Relaxed point defects in SbICd2 (Pna21)

Each is one defect in a periodic cell, named by the atoms that it adds and removes. Nearby atoms may have rearranged, and its site needn't be the most stable one. Unless it was free, the lattice is the bulk crystal's, which may come from another functional.

One interstitial Sb atom (Cd24I12Sb13, charge -2, atomic moments summing to 0.5 μB), relaxed in r2SCAN+rVV10:
49
Lattice="-8.2847 0 7.7056 0 -9.2644 7.7056 8.2847 9.2644 7.7056" pbc="T T T"
Cd 0.574 1.033 2.627
Sb -0.821 -1.055 3.738
I 2.622 1.694 4.689
Cd -0.243 -1.084 6.426
Cd 3.784 5.452 6.406
Cd -0.56 -5.964 6.976
Cd -0.594 2.745 7.12
I -3.038 -1.607 7.452
Cd 3.399 1.521 7.575
I 0.947 -3.554 7.759
Sb 5.186 3.56 7.774
Sb 0.857 0.716 8.208
Sb -3.804 1.05 9.578
Cd -3.591 3.924 10.029
Cd -1.094 0.813 10.156
Cd -3.785 -5.273 10.26
Cd -7.575 -3.079 10.485
Cd 4.815 3.79 10.466
Cd 0.647 6.059 10.626
Cd 0.605 -3.39 10.749
Cd -4.213 -1.466 10.752
Cd 4.757 -1.346 10.792
Cd 4.817 7.891 10.891
I -0.943 -5.872 11.433
Sb 3.223 5.769 11.448
I -4.864 -8.068 11.534
Sb 3.248 -3.504 11.457
I 3.546 1.256 11.581
I 7.578 3.482 11.568
I -0.773 3.572 11.575
Sb -1.132 -1.522 11.715
Sb -5.349 -3.767 11.913
Cd -2.94 -2.996 13.263
Cd -0.078 -0.931 14.145
Cd 3.734 5.396 14.074
Cd -0.589 3.059 14.532
Cd -4.7 -7.203 14.613
Cd 3.723 1.274 14.566
Sb -2.917 -5.128 15.013
Sb -7.232 -8.061 15.33
I 0.818 5.764 15.265
I 0.984 -3.571 15.373
I 5.079 -1.255 15.386
Sb 1.122 1.135 15.412
Sb 5.102 3.45 15.378
I -3.2 -0.922 15.536
Cd 0.561 0.902 18.09
Sb -0.88 -1.13 19.208
Cd -0.327 -0.828 21.86

One interstitial Cd atom (Cd25I12Sb12, charge +2), relaxed in r2SCAN+rVV10:
49
Lattice="-8.2847 0 7.7056 0 -9.2644 7.7056 8.2847 9.2644 7.7056" pbc="T T T"
Cd 0.471 0.969 2.624
Sb -0.909 -1.066 3.809
Cd -0.36 -0.842 6.451
Cd 3.637 5.498 6.481
Cd -4.816 1.332 6.706
Cd -0.395 3.455 6.715
Cd -0.635 -6.046 6.769
Cd 3.622 1.268 6.883
I 0.822 -3.435 7.616
Sb 5.055 3.46 7.63
I -3.522 -1.32 7.658
Sb 0.945 1.25 7.728
Cd -1.802 0.797 8.987
Cd -3.63 -5.602 10.337
Cd 4.582 3.742 10.299
Cd -3.744 3.776 10.328
Cd 0.559 -3.066 10.55
Cd 0.788 1.221 10.54
Cd 0.572 6.153 10.695
Cd 4.752 -1.5 10.818
Cd -7.632 -3.223 10.918
Cd -3.643 -1.493 10.934
Cd 4.754 7.785 10.858
Sb -0.952 -0.891 11.32
I -4.943 -8.129 11.451
I -0.764 -5.681 11.48
Sb 3.08 -3.517 11.512
I 7.445 3.492 11.485
Sb 3.129 5.707 11.493
I -4.962 1.157 11.56
I 3.467 1.179 11.602
I -0.821 3.573 11.569
Sb -5.035 -3.699 11.695
Cd -0.604 -0.699 14.092
Cd 3.468 5.314 14.163
Cd -4.55 -3.932 14.387
Cd -0.582 3.324 14.645
Cd 3.612 1.315 14.755
I 0.764 -3.276 15.288
Sb 0.938 1.17 15.326
Sb -7.356 -8.081 15.359
Sb -2.993 -6.093 15.424
I -3.348 -1.335 15.377
I 4.933 -1.277 15.434
Sb 5.098 3.505 15.373
I 0.779 5.856 15.52
Cd 0.366 0.9 17.979
Sb -0.972 -1.068 19.282
Cd -0.481 -0.891 21.971

I in place of one Cd atom (Cd23I13Sb12, charge +1), loosely relaxed in r2SCAN+rVV10:
48
Lattice="-8.2847 0 7.7056 0 -9.2644 7.7056 8.2847 9.2644 7.7056" pbc="T T T"
I 0.814 0.437 2.634
Sb -1.219 -1.391 3.624
Cd -0.4 -0.839 6.264
Cd 3.617 5.428 6.495
Cd -0.626 3.219 6.782
Cd 3.692 1.43 6.964
Cd -0.632 -6.043 7.187
Cd -4.688 1.365 7.167
Sb 1.011 1.143 7.481
I 0.768 -3.465 7.644
I -3.214 -1.171 7.678
Sb 5.168 3.581 7.762
Cd 0.475 0.84 10.157
Cd -3.776 -5.393 10.427
Cd -3.487 3.777 10.426
Cd 4.66 3.789 10.417
Cd 4.393 8.106 10.55
Cd -7.767 -3.468 10.731
Cd 0.639 -3.327 10.741
Cd 0.66 6.053 10.718
Cd -3.411 -1.467 10.808
Cd 4.708 -1.416 10.784
Sb 3.223 -3.562 11.527
Sb -0.8 -1.163 11.477
I 3.353 1.221 11.48
I -0.594 3.464 11.497
I -1.025 -5.641 11.565
Sb -5.188 -3.365 11.576
Sb 3.272 5.842 11.578
I -5.044 -7.975 11.676
I -4.174 1.257 11.745
I 7.477 3.349 11.736
Cd -4.626 -3.743 14.223
Cd -0.465 -0.934 14.175
Cd 3.811 5.601 14.241
Cd -0.622 8.003 14.178
Cd 3.468 1.47 14.518
Cd -0.596 3.158 14.521
Sb -7.44 -8.395 15.22
I 4.835 -1.155 15.316
Sb -3.179 -5.723 15.426
I 0.795 -3.489 15.412
I -3.326 -1.221 15.425
Sb 0.923 1.075 15.391
I 0.854 5.734 15.414
Sb 5.018 3.488 15.474
Cd 0.461 0.918 18.072
Sb -0.942 -1.139 19.19

I in place of one Cd atom (Cd23I13Sb12, charge -1), loosely relaxed in r2SCAN+rVV10:
48
Lattice="-8.2847 0 7.7056 0 -9.2644 7.7056 8.2847 9.2644 7.7056" pbc="T T T"
Cd 0.475 0.771 2.669
Sb -1.056 -1.231 3.762
Cd -0.521 -1.029 6.437
Cd 3.807 5.66 6.368
Cd -0.622 -6.076 6.947
Cd -4.811 1.45 6.906
Cd -0.581 2.854 7.064
Sb 1.169 0.816 7.524
I 3.766 2.572 7.629
I 0.819 -3.55 7.724
I -3.359 -1.097 7.727
Sb 5.786 4.691 8.003
Cd 0.372 0.664 10.11
Cd -3.706 -5.532 10.316
Cd -3.814 3.539 10.331
Cd 4.756 3.812 10.501
Cd 4.628 7.816 10.619
Cd 4.684 -1.484 10.665
Cd 0.445 5.872 10.673
Cd -7.712 -3.288 10.765
Cd 0.455 -3.35 10.813
Cd -3.657 -1.41 10.825
I -4.971 -8.109 11.505
I -0.887 -5.954 11.549
Sb 3.122 -3.593 11.452
Sb -1.025 -1.186 11.543
I 3.399 1.192 11.482
I -0.872 3.273 11.519
Sb 3.075 5.741 11.465
Sb -5.126 -3.574 11.579
I -5.049 1.109 11.561
I 7.597 3.296 11.586
Cd 3.749 5.71 14.114
Cd -4.497 -3.667 14.231
Cd -0.526 -1.058 14.23
Cd 3.461 1.648 14.475
Cd -0.646 3.071 14.571
I 0.788 -3.594 15.347
Sb 0.929 1.003 15.315
Sb 5.07 3.665 15.331
Sb -7.393 -8.201 15.384
Sb -3.175 -5.782 15.37
I -3.334 -1.184 15.372
I 4.908 -0.78 15.364
I 1.056 5.885 15.434
Cd 0.487 0.733 18.003
Sb -0.998 -1.231 19.211
Cd -0.448 -0.964 21.87

I in place of one Cd atom (Cd23I13Sb12, charge -3), loosely relaxed in r2SCAN+rVV10:
48
Lattice="-8.2847 0 7.7056 0 -9.2644 7.7056 8.2847 9.2644 7.7056" pbc="T T T"
Cd 0.444 1.068 2.491
Sb -0.875 -0.834 3.957
Cd 3.704 5.566 6.225
Cd 0.119 -0.417 6.498
Cd -0.659 -5.877 6.722
Cd -4.754 1.384 6.769
Sb 4.766 3.27 7.183
Cd -0.339 2.974 7.324
I 0.797 -3.394 7.575
I -3.455 -1.237 7.552
Sb 1.803 1.339 7.76
Cd 4.772 4.074 9.762
Cd 0.373 0.674 9.994
Cd -3.638 -5.579 10.245
Cd -3.762 3.558 10.207
Cd 4.771 -1.622 10.592
Cd -3.755 -1.424 10.574
Cd 0.776 5.846 10.553
Cd 0.434 -3.118 10.689
Cd -7.565 -2.897 10.904
I 5.012 1.403 10.912
Cd 4.807 7.915 10.932
Sb 3.064 -3.638 11.259
I -4.949 -8.08 11.447
Sb -1.206 -1.049 11.413
I -5.057 1.119 11.413
I -0.785 3.357 11.388
Sb 3.342 5.677 11.439
I -0.857 -5.747 11.503
Sb -5.033 -3.617 11.536
I 7.688 3.836 11.507
I 2.261 -0.106 12.524
Cd -0.492 -0.524 14.049
Cd -4.27 -3.702 14.16
Cd 3.607 5.451 14.158
Cd -0.837 3.492 14.666
Cd 3.281 1.301 14.84
Sb -7.403 -8.004 15.207
I 0.738 -3.315 15.249
Sb -3.043 -5.906 15.269
I -3.36 -1.222 15.314
Sb 5.006 3.382 15.262
I 4.99 -1.189 15.538
I 0.88 5.943 15.485
Sb 0.641 1.394 15.681
Cd -0.384 0.782 18.097
Sb -0.933 -1.61 19.316
Cd -0.49 -0.873 21.89

Sb in place of one I atom (Cd24I11Sb13, charge -2), relaxed in r2SCAN+rVV10:
48
Lattice="-8.2847 0 7.7056 0 -9.2644 7.7056 8.2847 9.2644 7.7056" pbc="T T T"
Cd 0.807 0.915 2.837
Sb -0.937 -1.032 3.76
Cd -0.437 -0.771 6.446
Cd 3.734 5.493 6.42
Cd 3.54 1.424 6.535
Cd -0.533 -6.041 6.912
Cd -0.61 3.128 6.933
Cd -4.741 1.499 6.98
I 0.812 -3.433 7.674
I -3.345 -1.155 7.662
Sb 5.024 3.453 7.712
Sb 1.045 1.125 7.762
Cd -3.625 -5.586 10.335
Cd 0.309 0.785 10.369
Cd -3.821 3.416 10.394
Cd 4.569 3.756 10.372
Cd 4.712 -1.391 10.701
Cd 0.546 6.013 10.733
Cd 0.646 -3.228 10.83
Cd 4.748 7.797 10.789
Cd -7.689 -3.198 10.873
Cd -3.788 -1.203 10.869
Sb 3.267 -3.555 11.441
I -4.942 -8.112 11.516
Sb -5.061 -3.567 11.46
Sb -1.084 -1.26 11.52
Sb -4.932 1.186 11.52
I 3.324 1.181 11.549
I 7.451 3.44 11.533
I -0.822 -5.827 11.556
I -0.808 3.456 11.555
Sb 3.139 5.749 11.574
Cd -4.583 -3.706 14.137
Cd -0.455 -0.898 14.15
Cd 3.7 5.599 14.254
Cd 3.551 1.434 14.604
Cd -0.657 3.259 14.633
Sb 0.931 1.143 15.345
Sb 5.128 3.529 15.348
Sb -3.171 -5.65 15.416
I 0.817 -3.451 15.395
I 4.917 -1.174 15.383
I -3.346 -1.146 15.406
I 0.801 5.819 15.414
Sb -7.341 -8.158 15.456
Cd 0.482 0.867 18.03
Sb -0.968 -1.117 19.22
Cd -0.425 -0.855 21.883

Sb in place of one Cd atom (Cd23I12Sb13, charge +3), relaxed in r2SCAN+rVV10:
48
Lattice="-8.2847 0 7.7056 0 -9.2644 7.7056 8.2847 9.2644 7.7056" pbc="T T T"
Cd 0.363 0.904 2.575
Sb -0.974 -1.122 3.819
Cd -0.387 -0.916 6.475
Cd 3.524 5.556 6.515
Cd -0.49 3.467 6.645
Sb 3.539 1.301 6.801
Cd -0.542 -6.035 6.937
Cd -4.623 1.357 6.881
I 0.856 -3.426 7.649
I -3.3 -1.23 7.641
Sb 0.904 1.272 7.706
Sb 4.934 3.493 7.793
Cd -3.735 -5.524 10.332
Cd -3.587 3.777 10.305
Cd 0.566 0.971 10.498
Cd 0.594 -3.175 10.647
Cd 4.6 3.554 10.594
Cd -7.718 -3.229 10.749
Cd -3.585 -1.455 10.686
Cd 0.541 6.07 10.819
Cd 4.694 7.888 10.781
Cd 4.771 -1.535 10.971
I -5.057 1.232 11.325
I -0.799 -5.761 11.434
Sb -0.975 -1.085 11.426
I -4.932 -8.076 11.526
Sb 3.144 -3.615 11.528
I 7.444 3.453 11.529
Sb 3.173 5.723 11.456
Sb -5.121 -3.522 11.563
I 3.338 1.1 11.613
I -0.822 3.473 11.606
Cd -0.412 -0.821 14.083
Cd 3.721 5.489 14.141
Cd -4.482 -3.738 14.209
Cd -0.467 8.276 14.33
Cd -0.678 3.222 14.613
Cd 3.544 1.4 14.702
Sb -7.253 -8.17 15.314
Sb -3.041 -5.817 15.358
I 0.772 -3.37 15.404
I 4.9 -1.27 15.406
Sb 0.905 1.155 15.404
Sb 5.135 3.501 15.384
I 0.773 5.738 15.415
I -3.319 -1.206 15.549
Cd 0.499 0.942 18.091
Sb -0.918 -1.038 19.308

Sb in place of one Cd atom (Cd23I12Sb13, charge +1), relaxed in r2SCAN+rVV10:
48
Lattice="-8.2847 0 7.7056 0 -9.2644 7.7056 8.2847 9.2644 7.7056" pbc="T T T"
Sb 0.689 1.291 3.04
Sb -0.974 -0.939 3.622
Cd -0.481 -0.836 6.354
Cd 3.567 5.427 6.555
Cd 3.68 1.375 6.907
Cd -0.636 3.193 6.874
Cd -0.625 -6.019 7.048
Cd -4.856 1.404 7.178
Sb 1.013 1.126 7.519
I 0.766 -3.436 7.619
I -3.298 -1.172 7.641
Sb 5.145 3.524 7.707
Cd 0.508 0.867 10.205
Cd -4.047 -5.605 10.252
Cd -3.503 3.648 10.403
Cd 4.688 3.736 10.383
Cd -7.666 -3.081 10.615
Cd 4.624 7.996 10.625
Cd 0.723 -3.248 10.679
Cd -3.314 -1.671 10.682
Cd 4.736 -1.521 10.848
Cd 0.643 6.15 10.821
I -1.209 -5.672 11.477
Sb -5.147 -3.476 11.539
Sb -0.78 -1.162 11.499
I 3.365 1.161 11.455
I -0.656 3.467 11.493
Sb 3.273 5.8 11.498
Sb 3.24 -3.693 11.556
I -4.339 1.01 11.6
I 7.543 3.605 11.648
I -5.062 -8.092 11.692
Cd -4.627 -3.727 14.212
Cd -0.475 -0.947 14.212
Cd 3.767 5.575 14.166
Cd -0.636 8.235 14.316
Cd 3.434 1.42 14.467
Cd -0.59 3.182 14.52
I 4.783 -1.192 15.332
I 0.817 5.785 15.348
Sb -3.222 -5.753 15.391
I 0.748 -3.489 15.438
I -3.341 -1.245 15.438
Sb 0.898 1.088 15.41
Sb 5.007 3.454 15.353
Sb -7.521 -8.272 15.601
Cd 0.413 1.003 18.101
Sb -0.957 -1.039 19.302

Cd in place of one I atom (Cd25I11Sb12, charge +3), loosely relaxed in r2SCAN+rVV10:
48
Lattice="-8.2847 0 7.7056 0 -9.2644 7.7056 8.2847 9.2644 7.7056" pbc="T T T"
Cd 0.021 0.995 2.491
Sb -1.205 -0.992 3.854
Cd 3.737 5.463 6.416
Cd -0.481 -0.977 6.48
Cd -0.527 3.29 6.656
Cd -0.577 -5.95 6.882
Cd -4.713 1.277 6.97
Cd 3.642 1.168 7.408
Sb 0.942 1.141 7.483
Sb 5.258 3.42 7.511
I -3.359 -1.317 7.633
I 0.736 -3.383 7.778
Cd -4.018 -5.598 10.213
Cd 0.402 1.035 10.153
Cd 4.66 3.546 10.265
Cd -3.523 -1.742 10.609
Cd -7.879 -2.989 10.715
Cd 4.517 7.844 10.726
Cd 0.361 -3.049 10.835
Cd 4.612 -1.49 10.903
Cd 0.535 6.116 10.862
Sb 3.153 5.581 11.33
I -1.044 -5.597 11.433
I 3.241 1.13 11.439
I -0.958 3.532 11.388
I -5.11 -8.108 11.538
Sb 2.957 -3.565 11.537
Sb -5.325 -3.545 11.482
I 7.454 3.522 11.472
Sb -1.149 -0.767 11.6
Cd -1.616 1.439 13.518
Cd 3.791 5.372 13.97
Cd -4.673 -3.955 14.078
Cd -0.451 -1.238 14.32
Cd 3.555 1.309 14.483
Sb -3.123 -5.872 15.246
Cd -0.21 3.539 15.241
I 4.854 -1.295 15.344
Sb 0.918 1.025 15.302
Sb 5.07 3.397 15.329
Sb -7.339 -8.069 15.378
I 0.865 -3.528 15.418
I -3.348 -1.442 15.438
I 0.96 6.064 15.372
Cd -3.808 -5.238 17.76
Cd 0.401 0.948 18.033
Sb -1.052 -1.049 19.191
Cd -0.568 -0.712 21.847

Cd in place of one I atom (Cd25I11Sb12, charge -1), relaxed in r2SCAN+rVV10:
48
Lattice="-8.2847 0 7.7056 0 -9.2644 7.7056 8.2847 9.2644 7.7056" pbc="T T T"
Cd 0.523 1.118 2.548
Sb -0.941 -0.919 3.727
Cd -0.516 -0.727 6.442
Cd 3.908 0.984 6.536
Cd 3.652 5.299 6.516
Cd -0.563 -5.99 6.787
Cd -4.739 1.21 6.828
Cd -0.484 3.099 7.043
I -3.312 -1.259 7.639
Sb 1.239 1.05 7.597
Sb 5.084 3.259 7.626
I 0.798 -3.454 7.67
Cd -3.994 3.776 10.178
Cd -3.635 -5.222 10.295
Cd 0.513 0.857 10.256
Cd 4.561 3.679 10.268
Cd 0.434 -3.246 10.736
Cd 0.553 5.978 10.762
Cd 4.734 7.864 10.766
Cd -7.658 -3.091 10.923
Cd 4.729 -1.487 10.86
Sb -1.101 -1.076 11.349
I -4.936 -7.992 11.442
I 7.491 3.534 11.434
I -0.839 3.427 11.501
Sb 3.188 5.723 11.46
I -0.95 -5.769 11.624
Sb 3.042 -3.506 11.584
Sb -5.004 -3.223 11.558
I 3.38 1.155 11.584
Cd -5.378 1.584 11.596
Cd -3.79 -0.767 12.137
Cd -0.265 -0.87 13.949
Cd 3.751 5.528 14.129
Cd -4.608 -3.941 14.165
Cd -0.488 8.259 14.258
Cd -0.562 3.262 14.594
Cd 3.585 1.382 14.704
Sb -7.38 -8.15 15.248
Sb -3.17 -5.958 15.347
I 4.884 -1.307 15.347
I 0.804 -3.484 15.381
Sb 0.955 1.113 15.375
Sb 5.138 3.515 15.363
I 0.867 5.788 15.431
I -3.134 -1.484 15.595
Cd 0.461 0.851 18.057
Sb -0.945 -1.152 19.275

Cd in place of one I atom (Cd25I11Sb12, charge -3), relaxed in r2SCAN+rVV10:
48
Lattice="-8.2847 0 7.7056 0 -9.2644 7.7056 8.2847 9.2644 7.7056" pbc="T T T"
Sb -0.59 -0.722 3.546
Cd -0.286 -0.678 6.294
Cd 3.648 5.407 6.353
Cd 3.704 1.508 6.933
Cd -0.438 -5.955 7.002
Cd -0.7 3.196 7.098
I -3.186 -1.006 7.51
Sb -3.08 -5.623 7.653
I 0.783 -3.306 7.729
Sb 5.183 3.666 7.814
Sb 1.034 1.191 7.858
Cd -6.55 0.534 9.986
Cd -0.305 0.688 10.174
Cd -5.116 3.078 10.275
Cd -3.39 -5.376 10.351
Cd 4.703 3.712 10.502
Cd 0.762 5.968 10.685
Cd 5.1 7.82 10.736
Cd 4.678 -1.603 10.78
Cd -7.696 -3.159 10.878
Cd -4.726 -1.612 10.856
Cd 0.327 -2.835 11.263
Sb 2.936 -3.577 11.424
I 7.477 3.345 11.545
Sb 3.367 5.853 11.535
Sb -1.805 -1.153 11.551
I 3.549 1.147 11.603
I -0.66 3.485 11.588
I -0.833 -5.763 11.749
Sb -5.326 -4.192 11.825
Cd -4.739 0.909 12.056
Cd -0.554 -0.565 13.911
Cd -4.611 -7.588 14.222
Cd 3.868 5.762 14.225
Cd -4.524 -3.718 14.405
Cd 3.676 1.49 14.602
Cd -0.552 3.323 14.58
Sb -7.181 -8.163 15.067
I 4.986 -1.159 15.28
Sb 1.018 1.183 15.306
I 0.814 -3.391 15.366
I 0.949 5.878 15.403
I -3.355 -1.165 15.559
Sb -3.257 -5.74 15.766
Cd 0.422 0.759 17.954
I 3.432 1.035 18.958
Sb -0.954 -1.3 19.111
Cd -0.407 -0.897 21.739

Cd in place of one I atom (Cd25I11Sb12, charge +2, atomic moments summing to 0.5 μB), loosely relaxed in r2SCAN+rVV10:
48
Lattice="-8.2847 0 7.7056 0 -9.2644 7.7056 8.2847 9.2644 7.7056" pbc="T T T"
Cd 0.004 0.961 2.497
Sb -1.153 -1.08 3.838
Cd -0.437 -0.934 6.458
Cd 3.669 5.531 6.545
Cd -0.497 3.24 6.709
Cd -0.614 -6.013 6.839
Cd -4.723 1.358 7.015
Cd 3.675 1.265 7.122
Sb 1.008 1.124 7.527
I -3.346 -1.248 7.634
I 0.78 -3.444 7.665
Sb 5.161 3.55 7.712
Cd -3.596 4.066 10.133
Cd 0.513 0.956 10.207
Cd -3.937 -5.603 10.282
Cd 4.607 3.648 10.419
Cd -3.425 -1.784 10.588
Cd 0.519 -3.184 10.661
Cd -7.827 -3.07 10.666
Cd 0.511 6.18 10.772
Cd 4.543 7.831 10.761
Cd 4.609 -1.496 10.913
I -0.984 -5.673 11.454
Sb -5.263 -3.526 11.501
Sb -0.98 -0.968 11.515
I 3.277 1.142 11.5
I -0.813 3.509 11.496
I 7.457 3.521 11.515
Sb 3.083 5.661 11.467
I -5.068 -8.099 11.575
Sb 3.052 -3.629 11.599
Cd -2.376 1.274 13.017
Cd -4.599 -3.844 14.119
Cd 3.701 5.456 14.115
Cd -0.488 -1.057 14.275
Cd 3.508 1.373 14.588
Cd -0.452 3.386 14.77
Sb -3.09 -5.816 15.27
Sb 0.885 1.08 15.327
Sb -7.349 -8.093 15.39
I 0.792 -3.474 15.394
I 4.871 -1.216 15.39
Sb 5.068 3.458 15.364
I 0.843 5.915 15.359
I -3.351 -1.401 15.511
Cd 0.395 0.952 18.027
Sb -1.066 -1.021 19.234
Cd -0.51 -0.81 21.889

Cd in place of one I atom (Cd25I11Sb12, charge -2, atomic moments summing to 0.4 μB), relaxed in r2SCAN+rVV10:
48
Lattice="-8.2847 0 7.7056 0 -9.2644 7.7056 8.2847 9.2644 7.7056" pbc="T T T"
Cd 0.671 1.047 2.714
Sb -1.005 -0.925 3.719
Cd -0.533 -0.762 6.429
Cd 3.66 5.323 6.379
Cd 3.843 0.91 6.568
Cd -0.523 -6.024 6.824
Cd -4.707 1.317 6.916
Cd -0.518 3.074 6.945
I -3.345 -1.245 7.649
Sb 1.181 1.037 7.627
Sb 5.016 3.256 7.564
I 0.79 -3.445 7.653
Cd 4.552 3.747 10.203
Cd -3.636 -5.303 10.284
Cd 0.414 0.84 10.267
Cd -3.834 3.596 10.349
Cd 0.524 6.013 10.71
Cd 4.698 7.834 10.747
Cd 0.484 -3.178 10.795
Cd -7.732 -3.095 10.916
Cd 4.717 -1.357 10.879
Sb 3.127 -3.468 11.445
Sb -1.165 -1.095 11.407
I 7.448 3.512 11.444
I -4.928 -7.99 11.468
Sb -5.065 -3.301 11.471
I -0.786 3.464 11.508
Sb 3.14 5.725 11.462
I -0.922 -5.747 11.568
I 3.332 1.247 11.567
Cd -5.199 1.557 11.575
Cd -3.884 -0.882 12.206
Cd -0.292 -0.896 13.997
Cd -4.634 -3.987 14.076
Cd 3.755 5.55 14.127
Cd -0.433 8.318 14.247
Cd -0.611 3.239 14.604
Cd 3.584 1.405 14.675
I 4.897 -1.284 15.326
Sb 5.156 3.525 15.335
Sb -7.343 -8.152 15.363
Sb -3.135 -5.842 15.389
I 0.826 -3.496 15.361
Sb 0.959 1.119 15.367
I 0.839 5.774 15.411
I -3.064 -1.499 15.618
Cd 0.498 0.874 18.059
Sb -0.937 -1.11 19.274

Cd in place of one Sb atom (Cd25I12Sb11, charge +1), relaxed in r2SCAN+rVV10:
48
Lattice="-8.2847 0 7.7056 0 -9.2644 7.7056 8.2847 9.2644 7.7056" pbc="T T T"
Cd 0.991 0.831 3.01
Sb -0.831 -1.137 3.684
Cd -0.278 -1.03 6.395
Cd 3.556 5.54 6.555
Cd -0.676 3.047 6.88
Cd 3.629 1.405 7.08
I 0.717 -3.683 7.599
I -3.353 -1.107 7.718
Sb 0.985 1.039 7.662
Sb 5.107 3.601 7.681
Sb -3.116 -5.586 7.762
Cd -4.865 1.401 8.421
Cd -3.339 4.141 10.303
Cd 0.511 0.82 10.35
Cd 4.61 3.736 10.352
Cd -3.618 -5.776 10.464
Cd 0.669 -3.291 10.545
Cd -7.564 -3.233 10.569
Cd -3.4 -1.619 10.737
Cd 4.674 -1.384 10.686
Cd 0.685 5.998 10.822
Cd 4.761 7.977 10.763
I 7.52 3.402 11.448
I -0.657 -5.934 11.486
Sb -5.037 -3.646 11.476
Sb -0.835 -1.235 11.521
I 3.385 1.224 11.53
I -0.682 3.428 11.548
Sb 3.302 5.806 11.548
Sb 3.194 -3.491 11.569
I -4.974 -8.126 11.664
I -4.565 1.165 11.668
Cd 7.137 2.362 14.144
Cd -4.791 -3.782 14.202
Cd -0.419 -0.987 14.202
Cd 3.657 5.642 14.245
Cd 3.496 1.668 14.645
Cd -0.576 3.32 14.641
I -3.381 -1.268 15.332
Sb 0.919 1.145 15.285
I 0.708 6.062 15.261
Sb -3.274 -5.771 15.351
I 0.718 -3.547 15.433
I 4.764 -1.111 15.412
Cd -7.531 -8.377 15.604
Cd 0.617 0.903 17.977
Sb -0.94 -1.122 18.973
Cd -1.002 -0.595 21.625

Cd in place of one Sb atom (Cd25I12Sb11, charge +3), relaxed in r2SCAN+rVV10:
48
Lattice="-8.2847 0 7.7056 0 -9.2644 7.7056 8.2847 9.2644 7.7056" pbc="T T T"
Cd 0.545 0.991 3.333
Sb -0.988 -1.217 3.677
Cd -0.379 -0.91 6.356
Cd 3.568 5.426 6.509
Cd -0.971 -5.188 6.585
Cd -4.402 1.29 6.802
Cd -0.61 3.198 6.997
Cd 3.617 1.405 7.055
I -3.29 -1.293 7.605
Sb 0.973 1.079 7.619
I 0.936 -3.432 7.699
Sb 5.159 3.542 7.666
Cd -6.913 0.206 8.11
Cd 0.446 0.873 10.296
Cd 4.531 3.784 10.291
Cd -3.579 -5.486 10.417
Cd -3.668 3.777 10.409
Cd -7.625 -3.281 10.721
Cd -3.502 -1.405 10.704
Cd 0.604 -3.081 10.814
Cd 0.533 6.043 10.763
Cd 4.618 7.832 10.776
Cd 4.745 -1.39 10.853
I 3.34 1.201 11.448
Sb -5.047 -3.479 11.497
I -4.9 1.206 11.491
I -0.822 3.464 11.505
I 7.495 3.488 11.486
I -4.902 -8.06 11.617
I -0.751 -5.738 11.556
Sb 3.178 -3.489 11.552
Sb -0.977 -1.034 11.597
Sb 3.125 5.723 11.585
Cd -4.504 -3.664 14.148
Cd 3.712 5.324 14.215
Cd -0.769 7.824 14.165
Cd -0.505 -0.927 14.29
Cd 3.526 1.267 14.38
Cd -0.587 3.1 14.498
Sb -3.237 -5.718 15.425
I 0.748 -3.476 15.446
I 4.881 -1.241 15.44
Sb 0.999 1.082 15.382
I 0.809 5.733 15.422
I -3.33 -1.224 15.47
Sb 5.054 3.263 15.465
Cd 0.622 0.959 18.07
Sb -0.895 -0.992 19.212

Cd in place of one Sb atom (Cd25I12Sb11, charge -1), relaxed in r2SCAN+rVV10:
48
Lattice="-8.2847 0 7.7056 0 -9.2644 7.7056 8.2847 9.2644 7.7056" pbc="T T T"
Cd 0.68 1.427 2.643
Sb -0.751 -0.868 3.584
Cd -0.224 -1.019 6.295
Cd 3.555 5.552 6.498
Cd 3.599 1.435 6.942
Cd -0.58 3.222 6.97
Cd -4.539 1.048 7.53
I 0.773 -3.635 7.609
Sb 0.98 1.079 7.612
Sb 5.102 3.592 7.61
I -2.899 -1.485 7.738
Cd -6.977 0.016 7.757
Cd -0.569 -7.133 8.025
Cd -3.897 -5.631 10.15
Cd 0.495 0.918 10.297
Cd 4.653 3.79 10.3
Cd -3.682 3.827 10.386
Cd -7.771 -3.204 10.626
Cd 0.544 -3.23 10.567
Cd 4.662 -1.446 10.571
Cd -3.491 -1.557 10.9
Cd 4.841 7.995 10.895
Cd 0.636 6.19 11.005
Sb -5.183 -3.597 11.469
Sb 3.1 -3.469 11.519
Sb -0.885 -1.094 11.515
I 3.346 1.227 11.466
I -0.747 3.531 11.5
I 7.443 3.546 11.495
Sb 3.291 5.826 11.54
I -5.039 -8.062 11.62
I -4.792 1.182 11.577
I -1.006 -5.562 11.754
Cd -4.733 -3.972 14.145
Cd 7.254 -0.307 14.056
Cd -0.439 -0.947 14.206
Cd 3.895 5.481 14.175
Cd 3.482 1.493 14.621
Cd -0.574 3.325 14.558
I -3.419 -1.273 15.234
Sb 0.88 1.16 15.328
Sb 5.313 3.391 15.285
I 0.978 5.775 15.316
Sb -3.204 -5.84 15.44
I 4.655 -1.208 15.449
I 0.768 -3.439 15.508
Cd 0.439 1.033 18.025
Sb -1.068 -0.993 19.104
